Relaxed structures from a DFT study of interstitial H next to interstitial N in HfO2 (P21/c)

They can include metastable forms, forms that only their symmetry keeps from distorting, and reference structures, such as a clean host or a free molecule. Many lattices were held, and may come from another functional. Learned potentials proposed many of the starting structures, and made any amorphous part.

A supercell with the defect (1 H, 32 Hf, 1 N and 64 O atoms, charge +2), relaxed in r2SCAN:
98
Lattice="1.7293 0 -10.4475 9.3624 0 5.2101 -5.1136 -10.3633 0.0068" pbc="T T T"
O -1.306 -8.755 -9.663
Hf 0.385 -2.371 -9.348
Hf -2.643 -10.092 -8.924
O -0.769 -6.075 -8.643
O 4.15 -1.138 -8.641
N 3.678 -2.443 -8.279
O 1.015 -9.055 -7.939
O 1.047 -3.845 -7.943
O 1.542 -6.539 -7.732
O 1.464 -1.277 -7.708
H 4.388 -2.816 -7.63
O -1.737 -9.504 -7.083
O 3.312 -4.433 -6.947
Hf 5.096 -5.423 -6.75
Hf -0.026 -5.403 -6.735
Hf 5.114 -0.162 -6.686
Hf 2.192 -7.985 -6.289
Hf 2.171 -2.785 -6.327
Hf 7.314 -2.814 -6.319
O 3.931 -6.947 -6.064
O -1.191 -6.909 -6.022
O 3.904 -1.676 -6.004
O 5.729 -3.926 -5.37
O 0.613 -9.107 -5.315
O 5.692 -9.1 -5.331
O 0.608 -3.923 -5.33
O 6.226 -6.451 -5.129
O 1.119 -6.429 -5.106
O 1.105 -1.251 -5.107
O 6.237 -1.248 -5.141
O -2.164 -8.645 -4.429
O 2.906 -8.606 -4.395
O 8.043 -3.462 -4.43
O 2.91 -3.425 -4.402
Hf -0.449 -7.548 -4.122
Hf 4.627 -7.525 -4.141
Hf -0.463 -2.377 -4.141
Hf 4.652 -2.379 -4.14
Hf -3.351 -10.138 -3.704
Hf 1.758 -10.149 -3.688
Hf 6.872 -4.988 -3.723
Hf 1.745 -4.94 -3.693
O -1.608 -6.045 -3.4
O 3.477 -6.001 -3.432
O 3.477 -0.87 -3.415
O 8.583 -0.85 -3.45
O 0.18 -9.017 -2.716
O 5.261 -8.996 -2.722
O 5.317 -3.855 -2.746
O 0.184 -3.826 -2.706
O 0.69 -6.5 -2.484
O 5.794 -6.516 -2.52
O 0.68 -1.328 -2.499
O 5.795 -1.341 -2.533
O -2.611 -9.496 -1.818
O 2.466 -9.516 -1.783
O 7.626 -4.341 -1.827
O 2.491 -4.286 -1.718
Hf 4.231 -0.194 -1.563
Hf -0.876 -5.401 -1.496
Hf 4.223 -5.402 -1.546
Hf 9.312 -0.199 -1.511
Hf 6.498 -2.817 -1.16
Hf 1.325 -7.98 -1.088
Hf 6.453 -7.982 -1.096
Hf 1.302 -2.74 -1.127
O -2.081 -6.922 -0.805
O 3.066 -6.922 -0.835
O 8.19 -1.754 -0.845
O 3.082 -1.715 -0.755
O -0.242 -9.117 -0.102
O 4.875 -9.091 -0.112
O -0.133 -3.934 -0.075
O 4.899 -3.915 -0.145
O 0.219 -6.467 0.126
O 5.377 -6.422 0.09
O 0.238 -1.252 0.116
O 5.466 -1.222 0.056
O 2.062 -8.587 0.832
O 7.158 -3.438 0.798
O 2.089 -3.293 1.012
Hf 4.086 -2.392 0.966
Hf -1.363 -7.598 1.074
Hf 3.81 -7.544 1.068
Hf 0.921 -10.1 1.523
Hf 6.049 -4.997 1.529
Hf 0.823 -5.083 1.583
O 2.639 -5.975 1.745
O 7.736 -0.846 1.779
O 4.428 -9.031 2.498
O 4.471 -3.848 2.476
O 4.93 -6.53 2.701
O 4.865 -1.317 2.663
O 1.602 -9.518 3.436
O 6.762 -4.331 3.43
Hf 8.453 -0.209 3.678
Hf 5.564 -8.008 4.115
O 7.311 -1.748 4.388

A supercell with the defect (1 H, 32 Hf, 1 N and 64 O atoms, charge +2), relaxed in HSE06:
98
Lattice="1.7293 0 -10.4475 9.3624 0 5.2101 -5.1136 -10.3633 0.0068" pbc="T T T"
O -1.299 -8.765 -9.68
Hf 0.382 -2.37 -9.349
Hf -2.638 -10.091 -8.928
O -0.779 -6.093 -8.623
O 4.138 -1.156 -8.633
N 3.683 -2.441 -8.281
O 1.027 -9.055 -7.944
O 1.055 -3.846 -7.949
O 1.535 -6.533 -7.724
O 1.458 -1.275 -7.706
H 4.375 -2.813 -7.619
O -1.726 -9.492 -7.1
O 3.317 -4.431 -6.952
Hf -0.031 -5.402 -6.733
Hf 5.091 -5.426 -6.749
Hf 5.113 -0.16 -6.685
Hf 2.198 -7.986 -6.287
Hf 2.178 -2.787 -6.33
Hf 7.319 -2.817 -6.319
O -1.202 -6.891 -6.003
O 3.924 -6.936 -6.047
O 3.901 -1.666 -5.995
O 5.741 -3.925 -5.378
O 0.623 -9.106 -5.323
O 5.704 -9.099 -5.339
O 0.619 -3.921 -5.336
O 6.215 -6.452 -5.122
O 1.108 -6.431 -5.097
O 1.095 -1.252 -5.102
O 6.228 -1.248 -5.136
O 8.058 -3.482 -4.452
O -2.152 -8.662 -4.449
O 2.917 -8.623 -4.411
O 2.919 -3.437 -4.417
Hf -0.452 -7.548 -4.121
Hf 4.625 -7.525 -4.14
Hf -0.466 -2.378 -4.144
Hf 4.648 -2.378 -4.142
Hf -3.346 -10.137 -3.707
Hf 1.763 -10.15 -3.687
Hf 6.878 -4.988 -3.724
Hf 1.751 -4.938 -3.693
O -1.619 -6.065 -3.38
O 3.468 -6.015 -3.416
O 3.468 -0.884 -3.401
O 8.572 -0.87 -3.431
O 5.329 -3.856 -2.755
O 0.191 -9.02 -2.722
O 5.274 -8.998 -2.731
O 0.196 -3.826 -2.714
O 0.68 -6.499 -2.475
O 5.785 -6.514 -2.514
O 0.671 -1.328 -2.492
O 5.786 -1.339 -2.528
O -2.6 -9.481 -1.836
O 2.48 -9.498 -1.8
O 7.64 -4.322 -1.847
O 2.499 -4.272 -1.732
Hf 4.228 -0.195 -1.565
Hf -0.878 -5.403 -1.494
Hf 4.219 -5.402 -1.547
Hf 9.311 -0.201 -1.512
Hf 6.503 -2.817 -1.162
Hf 1.33 -7.981 -1.087
Hf 6.459 -7.982 -1.097
Hf 1.304 -2.738 -1.129
O -2.091 -6.907 -0.786
O 3.057 -6.905 -0.819
O 8.179 -1.737 -0.828
O 3.077 -1.707 -0.743
O 4.904 -3.907 -0.152
O -0.232 -9.116 -0.108
O 4.887 -9.088 -0.121
O -0.117 -3.936 -0.083
O 0.208 -6.469 0.136
O 5.368 -6.421 0.096
O 0.225 -1.252 0.119
O 5.46 -1.225 0.063
O 2.075 -8.605 0.814
O 7.172 -3.46 0.776
O 2.084 -3.279 1.033
Hf 4.087 -2.393 0.965
Hf -1.369 -7.599 1.074
Hf 3.809 -7.543 1.067
Hf 0.926 -10.098 1.522
Hf 6.056 -4.997 1.53
Hf 0.822 -5.087 1.591
O 2.63 -5.991 1.761
O 7.724 -0.864 1.796
O 4.44 -9.035 2.49
O 4.484 -3.849 2.467
O 4.921 -6.53 2.707
O 4.851 -1.316 2.666
O 1.614 -9.5 3.418
O 6.776 -4.314 3.412
Hf 8.449 -0.21 3.676
Hf 5.569 -8.009 4.114
O 7.298 -1.73 4.406

A supercell with the defect (1 H, 32 Hf, 1 N and 64 O atoms, charge +2), relaxed in PBEsol:
98
Lattice="1.7293 0 -10.4475 9.3624 0 5.2101 -5.1136 -10.3633 0.0068" pbc="T T T"
O -1.305 -8.754 -9.664
Hf 0.387 -2.367 -9.349
Hf -2.646 -10.088 -8.926
O -0.771 -6.073 -8.641
O 4.142 -1.141 -8.633
N 3.683 -2.445 -8.27
O 1.018 -9.052 -7.936
O 1.049 -3.844 -7.944
O 1.541 -6.539 -7.734
O 1.468 -1.278 -7.715
H 4.405 -2.829 -7.611
O -1.735 -9.504 -7.085
O 3.317 -4.435 -6.95
Hf -0.024 -5.406 -6.735
Hf 5.1 -5.428 -6.749
Hf 5.118 -0.166 -6.687
Hf 2.19 -7.99 -6.289
Hf 2.175 -2.788 -6.335
Hf 7.312 -2.818 -6.319
O 3.927 -6.946 -6.061
O -1.192 -6.908 -6.021
O 3.908 -1.679 -6.006
O 5.73 -3.928 -5.366
O 0.613 -9.107 -5.312
O 5.691 -9.099 -5.333
O 0.61 -3.922 -5.331
O 6.226 -6.451 -5.131
O 1.119 -6.427 -5.108
O 1.106 -1.249 -5.113
O 6.237 -1.248 -5.14
O -2.161 -8.644 -4.43
O 2.908 -8.608 -4.397
O 8.046 -3.462 -4.432
O 2.914 -3.425 -4.408
Hf -0.446 -7.542 -4.121
Hf 4.629 -7.52 -4.14
Hf -0.459 -2.372 -4.144
Hf 4.655 -2.375 -4.139
Hf -3.352 -10.133 -3.707
Hf 1.755 -10.144 -3.687
Hf 6.869 -4.983 -3.723
Hf 1.744 -4.933 -3.695
O -1.611 -6.044 -3.399
O 3.474 -6.001 -3.43
O 3.475 -0.871 -3.415
O 8.582 -0.85 -3.447
O 0.18 -9.016 -2.713
O 5.261 -8.995 -2.721
O 5.317 -3.854 -2.743
O 0.183 -3.826 -2.706
O 0.689 -6.5 -2.486
O 5.793 -6.516 -2.522
O 0.679 -1.33 -2.504
O 5.794 -1.342 -2.533
O -2.61 -9.498 -1.819
O 2.469 -9.515 -1.785
O 7.628 -4.34 -1.828
O 2.493 -4.283 -1.724
Hf 4.233 -0.2 -1.561
Hf -0.875 -5.406 -1.496
Hf 4.223 -5.407 -1.546
Hf 9.315 -0.204 -1.511
Hf 6.494 -2.822 -1.158
Hf 1.322 -7.985 -1.088
Hf 6.453 -7.986 -1.097
Hf 1.297 -2.744 -1.128
O -2.083 -6.921 -0.804
O 3.062 -6.919 -0.833
O 8.187 -1.753 -0.844
O 3.077 -1.716 -0.751
O -0.242 -9.118 -0.1
O 4.876 -9.09 -0.112
O -0.133 -3.936 -0.076
O 4.898 -3.917 -0.141
O 0.218 -6.468 0.124
O 5.376 -6.421 0.087
O 0.236 -1.25 0.11
O 5.463 -1.22 0.056
O 2.065 -8.588 0.829
O 7.159 -3.437 0.796
O 2.081 -3.288 1.018
Hf 4.083 -2.389 0.97
Hf -1.363 -7.593 1.075
Hf 3.813 -7.54 1.068
Hf 0.92 -10.095 1.522
Hf 6.046 -4.992 1.528
Hf 0.821 -5.081 1.583
O 2.638 -5.977 1.748
O 7.733 -0.847 1.78
O 4.43 -9.032 2.498
O 4.468 -3.848 2.481
O 4.93 -6.532 2.699
O 4.863 -1.317 2.665
O 1.606 -9.517 3.434
O 6.762 -4.33 3.428
Hf 8.456 -0.214 3.676
Hf 5.562 -8.013 4.115
O 7.308 -1.747 4.39

A supercell with the defect (1 H, 32 Hf, 1 N and 64 O atoms, charge +2), relaxed in RPBE:
98
Lattice="1.7293 0 -10.4475 9.3624 0 5.2101 -5.1136 -10.3633 0.0068" pbc="T T T"
O -1.319 -8.738 -9.636
Hf 0.388 -2.372 -9.349
Hf -2.651 -10.093 -8.918
O -0.748 -6.041 -8.68
O 4.161 -1.133 -8.652
N 3.678 -2.448 -8.282
O 0.998 -9.053 -7.932
O 1.033 -3.844 -7.935
O 1.554 -6.549 -7.743
O 1.469 -1.282 -7.712
H 4.397 -2.818 -7.63
O -1.756 -9.529 -7.055
O 3.296 -4.451 -6.92
Hf 5.099 -5.42 -6.753
Hf -0.021 -5.404 -6.738
Hf 5.115 -0.167 -6.686
Hf 2.187 -7.987 -6.289
Hf 2.163 -2.784 -6.321
Hf 7.31 -2.811 -6.32
O 3.95 -6.978 -6.1
O -1.166 -6.946 -6.058
O 3.91 -1.69 -6.012
O 5.713 -3.929 -5.36
O 0.598 -9.111 -5.304
O 5.674 -9.102 -5.322
O 0.591 -3.927 -5.319
O 1.133 -6.424 -5.118
O 6.241 -6.449 -5.139
O 1.115 -1.246 -5.113
O 6.252 -1.246 -5.149
O -2.187 -8.608 -4.393
O 2.881 -8.569 -4.36
O 2.888 -3.396 -4.37
O 8.017 -3.423 -4.393
Hf -0.445 -7.545 -4.123
Hf 4.628 -7.524 -4.143
Hf -0.462 -2.375 -4.14
Hf 4.654 -2.38 -4.137
Hf -3.355 -10.136 -3.702
Hf 1.754 -10.149 -3.688
Hf 6.867 -4.987 -3.725
Hf 1.74 -4.941 -3.692
O 3.497 -5.969 -3.466
O 8.609 -0.808 -3.489
O -1.581 -6.001 -3.438
O 3.497 -0.838 -3.442
O 0.165 -9.009 -2.707
O 5.243 -8.992 -2.71
O 5.302 -3.854 -2.737
O 0.166 -3.822 -2.696
O 0.705 -6.502 -2.493
O 5.809 -6.522 -2.531
O 0.693 -1.331 -2.51
O 5.809 -1.347 -2.543
O -2.634 -9.53 -1.786
O 7.6 -4.383 -1.789
O 2.436 -9.556 -1.744
O 2.474 -4.315 -1.694
Hf 4.235 -0.193 -1.563
Hf -0.874 -5.397 -1.495
Hf 4.225 -5.405 -1.549
Hf 9.311 -0.198 -1.508
Hf 6.497 -2.82 -1.162
Hf 1.32 -7.979 -1.087
Hf 6.449 -7.981 -1.094
Hf 1.301 -2.743 -1.128
O 3.086 -6.956 -0.869
O 8.217 -1.795 -0.883
O -2.059 -6.954 -0.841
O 3.096 -1.736 -0.778
O -0.257 -9.12 -0.092
O 4.859 -9.094 -0.101
O -0.148 -3.932 -0.064
O 4.892 -3.928 -0.142
O 5.482 -1.213 0.044
O 0.233 -6.46 0.114
O 5.39 -6.419 0.08
O 0.253 -1.247 0.108
O 7.126 -3.392 0.838
O 2.036 -8.545 0.871
O 2.098 -3.302 1.005
Hf 4.099 -2.39 0.962
Hf -1.36 -7.597 1.072
Hf 3.812 -7.543 1.069
Hf 0.92 -10.097 1.525
Hf 6.045 -4.997 1.528
Hf 0.824 -5.081 1.579
O 2.661 -5.939 1.713
O 7.762 -0.805 1.744
O 4.412 -9.025 2.509
O 4.458 -3.842 2.487
O 4.945 -6.532 2.691
O 4.886 -1.316 2.657
O 1.578 -9.557 3.474
O 6.735 -4.368 3.468
Hf 8.458 -0.21 3.679
Hf 5.56 -8.009 4.117
O 7.338 -1.789 4.351
